Crystal record: CsRbMg3SiAs4 (P2)

This crystal was built from Rb2Mg3SiAs4 (C222; itself a constructed crystal) by replacing 50% of the Rb by Cs in an ordered pattern.

Method
We optimised the atoms and lattice with plane-wave r2SCAN in our DFT code, keeping the symmetry. We then ran the hybrid HSE06 (our DFT code) on the result. For comparison we relaxed it with PBEsol (our DFT code).

Computing times, on virtual CPUs of a shared Intel Xeon server
Method | k-points | One run
r2SCAN (our DFT code) | 5×5×4 | 6.7 min on 2 CPUs
PBEsol (our DFT code) | 5×5×4 | 4.2 min on 1 CPU
r2SCAN+rVV10 (VASP) | 5×5×4 | not given
HSE06 (our DFT code) | 3×3×2 | 2.5 min on 1 CPU
DD-r2SCANH (our DFT code) | 3×3×2 | 2.4 min on 2 CPUs
One run is the wall time to compute the 10-atom cell from scratch, at fixed geometry with those k-points, plus any analysis of its bands, orbitals and charges, which differs between methods. One run of DD-r2SCANH (our DFT code) leaves out the run for its permittivity.

Properties
Band gap (eV): r2SCAN gives 1.46, HSE06 gives 1.74, PBEsol gives 1.04
Formation energy (eV/atom): r2SCAN gives −0.715, PBEsol gives −0.557
Volume per atom (Å³): r2SCAN gives 27.95, PBEsol gives 27.05
Mean static permittivity: r2SCAN gives 11.8
Bulk modulus (GPa): PBEsol gives 25

In r2SCAN the gap is indirect; the valence edge is mainly As p. The hybrid DD-r2SCANH in our DFT code disagrees on the band gap, giving 2.19 eV. r2SCAN+D4+SOC in our DFT code has no result, as its dispersion term jumps near this geometry.

Stability
At 0 K, r2SCAN finds no imaginary vibration at the zone centre.

Structure
data_CsRbMg3SiAs4
_symmetry_space_group_name_H-M 'P2'
_symmetry_Int_Tables_number 3
_cell_length_a 6.121
_cell_length_b 6.115
_cell_length_c 8.011
_cell_angle_alpha 90
_cell_angle_beta 111.25
_cell_angle_gamma 90
loop_
_atom_site_label
_atom_site_fract_x
_atom_site_fract_y
_atom_site_fract_z
Mg1 0 0.9978 0
Mg2 0.5 0.9981 0
Mg3 0.5 0.498 0
Si1 0 0.4988 0
As1 0.3181 0.2716 0.1942
As2 0.1343 0.7241 0.8054
Cs1 0.5 0.7566 0.5
Rb1 0 0.2593 0.5